Relaxed structures: P42/nmc HgI2(001) on P63/mmc BN(0001)

4 cells of HgI2(001) on 14 of BN(0001), with [100] along [1-100]; the film is strained by −0.5% and −1.6% in the plane and +1.5% along its normal. The learned potential PET-MAD placed the film on the substrate, for up to three pairs of terminations. DFT then relaxed up to 6 Å on each side of the interface, with the rest of the substrate held and the rest of the film rigid, and the same atoms of each slab alone.

The interface (84 B, 16 Hg, 32 I and 84 N atoms), relaxed in r2SCAN+rVV10:
216
Lattice="0 4.3341 0 -17.516 0 0 0 0 56" pbc="T T F"
N -16.248 0.723 6.674
N -13.746 0.723 6.674
N -11.244 0.723 6.674
N -8.742 0.723 6.674
N -6.239 0.723 6.674
N -3.737 0.723 6.674
N -1.235 0.723 6.674
B -17.499 1.445 6.674
B -14.997 1.445 6.674
B -12.495 1.445 6.674
B -9.992 1.445 6.674
B -7.49 1.445 6.674
B -4.988 1.445 6.674
B -2.486 1.445 6.674
N -17.5 2.89 6.674
N -14.997 2.89 6.674
N -12.495 2.89 6.674
N -9.993 2.89 6.674
N -7.49 2.89 6.674
N -4.988 2.89 6.674
N -2.486 2.89 6.674
B -16.248 3.612 6.674
B -13.746 3.612 6.674
B -11.244 3.612 6.674
B -8.741 3.612 6.674
B -6.239 3.612 6.674
B -3.737 3.612 6.674
B -1.234 3.612 6.674
B -16.274 0.713 9.997
B -13.772 0.713 9.997
B -11.27 0.713 9.997
B -8.768 0.713 9.997
B -6.265 0.713 9.997
B -3.763 0.713 9.997
B -1.261 0.713 9.997
N -15.023 1.436 9.997
N -12.521 1.436 9.997
N -10.019 1.436 9.997
N -7.517 1.436 9.997
N -5.014 1.436 9.997
N -2.512 1.436 9.997
N -0.01 1.436 9.997
B -15.023 2.88 9.997
B -12.521 2.88 9.997
B -10.019 2.88 9.997
B -7.516 2.88 9.997
B -5.014 2.88 9.997
B -2.512 2.88 9.997
B -0.01 2.88 9.997
N -16.275 3.603 9.997
N -13.772 3.603 9.997
N -11.27 3.603 9.997
N -8.768 3.603 9.997
N -6.266 3.603 9.997
N -3.763 3.603 9.997
N -1.261 3.603 9.997
N -16.265 0.722 13.366
N -13.763 0.722 13.366
N -11.26 0.722 13.366
N -8.758 0.722 13.366
N -6.256 0.722 13.366
N -3.753 0.722 13.366
N -1.251 0.722 13.366
B -15.014 1.445 13.366
B -12.511 1.445 13.366
B -10.009 1.445 13.366
B -7.507 1.445 13.366
B -5.005 1.445 13.366
B -2.502 1.445 13.366
B 0 1.445 13.366
N -15.014 2.889 13.366
N -12.511 2.889 13.366
N -10.009 2.889 13.366
N -7.507 2.889 13.366
N -5.005 2.889 13.366
N -2.502 2.889 13.366
N 0 2.889 13.366
B -16.265 3.612 13.366
B -13.763 3.612 13.366
B -11.26 3.612 13.366
B -8.758 3.612 13.366
B -6.256 3.612 13.366
B -3.753 3.612 13.366
B -1.251 3.612 13.366
B -16.265 0.722 16.602
B -13.763 0.722 16.602
B -11.26 0.722 16.602
B -8.758 0.722 16.602
B -6.256 0.722 16.602
B -3.753 0.722 16.602
B -1.251 0.722 16.602
N -15.014 1.445 16.602
N -12.511 1.445 16.602
N -10.009 1.445 16.602
N -7.507 1.445 16.602
N -5.005 1.445 16.602
N -2.502 1.445 16.602
N 0 1.445 16.602
B -15.014 2.889 16.602
B -12.511 2.889 16.602
B -10.009 2.889 16.602
B -7.507 2.889 16.602
B -5.005 2.889 16.602
B -2.502 2.889 16.602
B 0 2.889 16.602
N -16.265 3.612 16.602
N -13.763 3.612 16.602
N -11.26 3.612 16.602
N -8.758 3.612 16.602
N -6.256 3.612 16.602
N -3.753 3.612 16.602
N -1.251 3.612 16.602
N -16.28 0.722 19.946
N -13.778 0.722 19.946
N -11.276 0.722 19.945
N -8.774 0.722 19.945
N -6.271 0.722 19.945
N -3.769 0.721 19.946
N -1.267 0.722 19.947
B -15.029 1.445 19.946
B -12.527 1.445 19.945
B -10.025 1.445 19.945
B -7.522 1.444 19.945
B -5.019 1.444 19.945
B -2.518 1.444 19.947
B -0.015 1.444 19.946
N -15.029 2.889 19.946
N -12.527 2.889 19.945
N -10.024 2.889 19.945
N -7.522 2.888 19.945
N -5.02 2.889 19.946
N -2.518 2.888 19.946
N -0.016 2.889 19.946
B -16.281 3.611 19.946
B -13.778 3.611 19.945
B -11.275 3.611 19.945
B -8.773 3.611 19.944
B -6.271 3.611 19.945
B -3.769 3.611 19.946
B -1.267 3.611 19.946
B -16.293 0.72 23.261
B -13.791 0.722 23.266
B -11.289 0.721 23.262
B -8.787 0.719 23.27
B -6.284 0.721 23.263
B -3.781 0.72 23.262
B -1.279 0.719 23.265
N -15.043 1.444 23.263
N -12.54 1.443 23.266
N -10.037 1.443 23.265
N -7.536 1.442 23.27
N -5.032 1.442 23.27
N -2.53 1.444 23.259
N -0.028 1.442 23.27
B -15.042 2.889 23.26
B -12.541 2.888 23.267
B -10.039 2.887 23.267
B -7.536 2.886 23.268
B -5.034 2.886 23.265
B -2.531 2.888 23.264
B -0.028 2.886 23.262
N -16.294 3.61 23.256
N -13.791 3.611 23.271
N -11.289 3.61 23.267
N -8.787 3.608 23.274
N -6.285 3.609 23.256
N -3.783 3.61 23.271
N -1.279 3.608 23.267
I -6.749 0.002 26.785
I -11.147 0.63 26.792
I -2.376 0.565 26.803
I -15.525 4.299 26.791
Hg -15.504 2.053 28.607
Hg -6.744 2.095 28.6
Hg -2.356 2.803 28.614
Hg -11.136 2.87 28.603
I -13.322 2.461 30.342
I -8.943 2.481 30.331
I -4.558 2.455 30.344
I -0.171 2.436 30.356
I -15.504 0.295 33.086
I -11.126 0.295 33.086
I -6.747 0.295 33.086
I -2.367 0.295 33.086
Hg -13.309 0.292 34.87
Hg -8.93 0.292 34.87
Hg -4.551 0.292 34.87
Hg -0.172 0.292 34.87
I -13.339 2.462 36.677
I -8.96 2.462 36.677
I -4.581 2.462 36.677
I -0.202 2.462 36.677
I -15.497 0.295 39.465
I -11.118 0.295 39.465
I -6.739 0.295 39.465
I -2.36 0.295 39.465
Hg -15.514 2.465 41.27
Hg -11.135 2.465 41.27
Hg -6.756 2.465 41.27
Hg -2.377 2.465 41.27
I -13.32 2.459 43.052
I -8.941 2.459 43.052
I -4.562 2.459 43.052
I -0.183 2.459 43.052
I -15.508 0.296 45.75
I -11.129 0.296 45.75
I -6.75 0.296 45.75
I -2.371 0.296 45.75
Hg -13.312 0.273 47.53
Hg -8.933 0.273 47.53
Hg -4.554 0.273 47.53
Hg -0.175 0.273 47.53
I -13.353 2.446 49.339
I -8.974 2.446 49.339
I -4.595 2.446 49.339
I -0.216 2.446 49.339

The strained slab of P42/nmc HgI2(001) alone (16 Hg and 32 I atoms), relaxed in r2SCAN+rVV10:
48
Lattice="0 4.3341 0 -17.516 0 0 0 0 35.84" pbc="T T F"
I -15.542 0.139 6.655
I -6.776 0.146 6.655
I -11.157 0.426 6.655
I -2.404 0.415 6.655
Hg -15.484 2.26 8.465
Hg -6.722 2.27 8.464
Hg -11.105 2.629 8.463
Hg -2.348 2.613 8.463
I -13.311 2.469 10.233
I -8.927 2.462 10.234
I -4.551 2.468 10.238
I -0.171 2.462 10.235
I -15.5 0.294 12.932
I -11.121 0.294 12.932
I -6.742 0.294 12.932
I -2.363 0.294 12.932
Hg -13.305 0.291 14.716
Hg -8.926 0.291 14.716
Hg -4.547 0.291 14.716
Hg -0.168 0.291 14.716
I -13.335 2.461 16.523
I -8.956 2.461 16.523
I -4.577 2.461 16.523
I -0.198 2.461 16.523
I -15.493 0.294 19.311
I -11.114 0.294 19.311
I -6.735 0.294 19.311
I -2.356 0.294 19.311
Hg -15.51 2.464 21.116
Hg -11.131 2.464 21.116
Hg -6.751 2.464 21.116
Hg -2.373 2.464 21.116
I -13.316 2.458 22.898
I -8.937 2.458 22.898
I -4.558 2.458 22.898
I -0.179 2.458 22.898
I -15.504 0.295 25.596
I -11.125 0.295 25.596
I -6.746 0.295 25.596
I -2.367 0.295 25.596
Hg -13.307 0.272 27.377
Hg -8.928 0.272 27.377
Hg -4.55 0.272 27.377
Hg -0.171 0.272 27.377
I -13.348 2.446 29.185
I -8.969 2.446 29.185
I -4.59 2.446 29.185
I -0.211 2.446 29.185
